Relaxed structures from a DFT study of atomic Cl adsorbed on bare θ-TaN(0001), ending in Ta

They can include metastable forms and reference structures, such as a clean host or a free molecule. Learned potentials proposed many of the starting structures, and made any amorphous part.

A slab (ClN36Ta48), relaxed in rev-vdW-DF2 with the first 36 atoms held:
85
Lattice="10.1844 0 0 -5.0922 8.8199 0 0 0 26.0884" pbc="T T F"
Ta 0 0 5.017
Ta 5.092 0 5.017
Ta 2.546 1.47 5.017
Ta 7.638 1.47 5.017
Ta 0 2.94 5.017
Ta 5.092 2.94 5.017
Ta -2.546 4.41 5.017
Ta 2.546 4.41 5.017
Ta 0 5.88 5.017
Ta 5.092 5.88 5.017
Ta -2.546 7.35 5.017
Ta 2.546 7.35 5.017
N 3.394 0 6.462
N 8.487 0 6.462
N 0.849 1.47 6.462
N 5.941 1.47 6.462
N -1.698 2.94 6.462
N 3.395 2.94 6.462
N 0.849 4.41 6.462
N 5.941 4.41 6.462
N -1.698 5.88 6.462
N 3.394 5.88 6.462
N -4.243 7.35 6.462
N 0.849 7.35 6.462
Ta 0 0 7.907
Ta 5.092 0 7.907
Ta 2.546 1.47 7.907
Ta 7.638 1.47 7.907
Ta 0 2.94 7.907
Ta 5.092 2.94 7.907
Ta -2.546 4.41 7.907
Ta 2.546 4.41 7.907
Ta 0 5.88 7.907
Ta 5.092 5.88 7.907
Ta -2.546 7.35 7.907
Ta 2.546 7.35 7.907
N 8.486 -0.001 9.355
N 0.847 1.471 9.355
N 5.939 1.468 9.355
N -1.699 2.941 9.355
N 3.394 2.94 9.355
N 0.847 4.411 9.355
N 5.942 4.41 9.355
N -1.698 5.88 9.36
N 3.396 5.88 9.355
N -4.242 7.349 9.355
N 0.847 7.348 9.355
N -1.698 8.817 9.355
Ta 0 0.002 10.802
Ta 2.544 1.471 10.802
Ta 7.636 1.469 10.802
Ta -0.003 2.944 10.804
Ta 5.092 2.937 10.802
Ta -2.545 4.411 10.812
Ta 2.548 4.41 10.802
Ta -0.002 5.88 10.811
Ta 5.097 5.88 10.804
Ta -2.546 7.348 10.811
Ta 2.547 7.348 10.802
Ta -0.003 8.816 10.804
N 3.392 0.005 12.222
N 0.845 1.473 12.219
N 5.938 1.464 12.219
N 3.393 2.939 12.219
N 8.485 2.933 12.223
N 0.854 4.407 12.222
N 5.935 4.404 12.223
N 3.399 5.878 12.219
N 0.854 7.351 12.222
N 5.936 7.353 12.222
N 3.395 8.818 12.219
N -1.698 5.879 12.261
Ta 5.105 0.022 13.682
Ta 2.548 1.466 13.685
Ta 7.641 1.469 13.686
Ta 0.014 2.912 13.683
Ta 5.09 2.942 13.686
Ta 2.542 4.404 13.686
Ta 7.607 4.355 13.694
Ta 0.062 5.879 13.693
Ta 5.06 5.878 13.683
Ta 2.542 7.35 13.685
Ta -2.578 7.403 13.693
Ta 5.089 8.813 13.686
Cl -1.709 5.862 15.511

A slab (ClN36Ta48), relaxed in vdW-DF2 with the first 36 atoms held:
85
Lattice="10.427 0 0 -5.2135 9.03 0 0 0 26.7098" pbc="T T F"
Ta 0 0 5.136
Ta 5.214 0 5.136
Ta 2.606 1.505 5.136
Ta 7.82 1.505 5.136
Ta 0 3.01 5.136
Ta 5.214 3.01 5.136
Ta -2.606 4.515 5.136
Ta 2.606 4.515 5.136
Ta 0 6.02 5.136
Ta 5.213 6.02 5.136
Ta -2.606 7.525 5.136
Ta 2.606 7.525 5.136
N 3.475 0 6.616
N 8.689 0 6.616
N 0.869 1.505 6.616
N 6.083 1.505 6.616
N -1.738 3.01 6.616
N 3.475 3.01 6.616
N 0.869 4.515 6.616
N 6.083 4.515 6.616
N -1.738 6.02 6.616
N 3.475 6.02 6.616
N -4.345 7.525 6.616
N 0.869 7.525 6.616
Ta 0 0 8.095
Ta 5.214 0 8.095
Ta 2.606 1.505 8.095
Ta 7.82 1.505 8.095
Ta 0 3.01 8.095
Ta 5.214 3.01 8.095
Ta -2.606 4.515 8.095
Ta 2.606 4.515 8.095
Ta 0 6.02 8.095
Ta 5.213 6.02 8.095
Ta -2.606 7.525 8.095
Ta 2.606 7.525 8.095
N 8.688 -0.001 9.577
N 0.867 1.506 9.577
N 6.08 1.503 9.577
N -1.739 3.012 9.578
N 3.475 3.009 9.577
N 0.867 4.516 9.578
N 6.084 4.515 9.578
N -1.738 6.02 9.584
N 3.477 6.02 9.577
N -4.343 7.524 9.578
N 0.867 7.522 9.578
N -1.739 9.027 9.578
Ta 0 0.003 11.06
Ta 2.604 1.507 11.06
Ta 7.817 1.504 11.06
Ta -0.004 3.015 11.063
Ta 5.213 3.007 11.06
Ta -2.606 4.517 11.072
Ta 2.609 4.516 11.06
Ta -0.002 6.02 11.072
Ta 5.22 6.02 11.063
Ta -2.606 7.523 11.072
Ta 2.609 7.523 11.06
Ta -0.004 9.025 11.063
N 3.468 0.004 12.507
N 0.863 1.511 12.5
N 6.077 1.496 12.5
N 3.474 3.009 12.502
N 8.682 3.003 12.508
N 0.876 4.516 12.507
N 6.08 4.505 12.508
N 3.484 6.018 12.5
N -4.347 7.533 12.507
N 0.877 7.521 12.507
N 3.475 9.029 12.502
N -1.739 6.019 12.551
Ta 5.231 0.03 14.015
Ta 2.609 1.5 14.017
Ta 7.824 1.504 14.017
Ta 0.019 2.973 14.016
Ta 5.211 3.013 14.017
Ta 7.781 4.447 14.033
Ta 2.602 4.508 14.017
Ta 0.078 6.018 14.033
Ta 5.172 6.018 14.016
Ta 2.601 7.524 14.017
Ta -2.647 7.591 14.033
Ta 5.21 9.022 14.017
Cl -1.748 6.003 15.913

A slab (ClN36Ta48), relaxed in RPBE with the first 36 atoms held:
85
Lattice="10.2676 0 0 -5.1338 8.892 0 0 0 26.3016" pbc="T T F"
Ta 0 0 5.058
Ta 5.134 0 5.058
Ta 2.566 1.482 5.058
Ta 7.7 1.482 5.058
Ta 0 2.964 5.058
Ta 5.134 2.964 5.058
Ta -2.566 4.446 5.058
Ta 2.566 4.446 5.058
Ta 0 5.928 5.058
Ta 5.134 5.928 5.058
Ta -2.566 7.41 5.058
Ta 2.566 7.41 5.058
N 3.422 0 6.515
N 8.556 0 6.515
N 0.856 1.482 6.515
N 5.99 1.482 6.515
N -1.712 2.964 6.515
N 3.422 2.964 6.515
N 0.856 4.446 6.515
N 5.99 4.446 6.515
N -1.712 5.928 6.515
N 3.422 5.928 6.515
N -4.278 7.41 6.515
N 0.856 7.41 6.515
Ta 0 0 7.971
Ta 5.134 0 7.971
Ta 2.566 1.482 7.971
Ta 7.7 1.482 7.971
Ta 0 2.964 7.971
Ta 5.134 2.964 7.971
Ta -2.566 4.446 7.971
Ta 2.566 4.446 7.971
Ta 0 5.928 7.971
Ta 5.134 5.928 7.971
Ta -2.566 7.41 7.971
Ta 2.566 7.41 7.971
N 8.556 -0.001 9.431
N 0.854 1.482 9.431
N 5.988 1.48 9.431
N -1.713 2.965 9.432
N 3.422 2.963 9.431
N 0.854 4.447 9.431
N 5.991 4.446 9.432
N -1.712 5.927 9.437
N 3.424 5.927 9.431
N -4.276 7.409 9.431
N 0.854 7.407 9.431
N -1.713 8.889 9.431
Ta 0 0.002 10.89
Ta 2.564 1.483 10.89
Ta 7.698 1.481 10.89
Ta -0.003 2.968 10.893
Ta 5.134 2.962 10.89
Ta -2.566 4.447 10.901
Ta 2.569 4.447 10.89
Ta -0.001 5.928 10.901
Ta 5.139 5.928 10.893
Ta -2.566 7.409 10.901
Ta 2.569 7.409 10.89
Ta -0.003 8.888 10.893
N 3.419 0.005 12.321
N 0.851 1.486 12.316
N 5.986 1.475 12.316
N 3.421 2.963 12.316
N 8.553 2.957 12.322
N 0.862 4.444 12.321
N 5.984 4.439 12.322
N 3.428 5.926 12.316
N 0.862 7.41 12.321
N 5.985 7.414 12.321
N 3.422 8.891 12.316
N -1.712 5.927 12.361
Ta 5.148 0.024 13.792
Ta 2.569 1.478 13.795
Ta 7.703 1.481 13.795
Ta 0.016 2.934 13.793
Ta 5.132 2.966 13.795
Ta 2.564 4.441 13.795
Ta 7.669 4.391 13.807
Ta 0.064 5.927 13.807
Ta 5.1 5.926 13.793
Ta 2.562 7.409 13.795
Ta -2.6 7.464 13.807
Ta 5.131 8.886 13.795
Cl -1.722 5.91 15.658
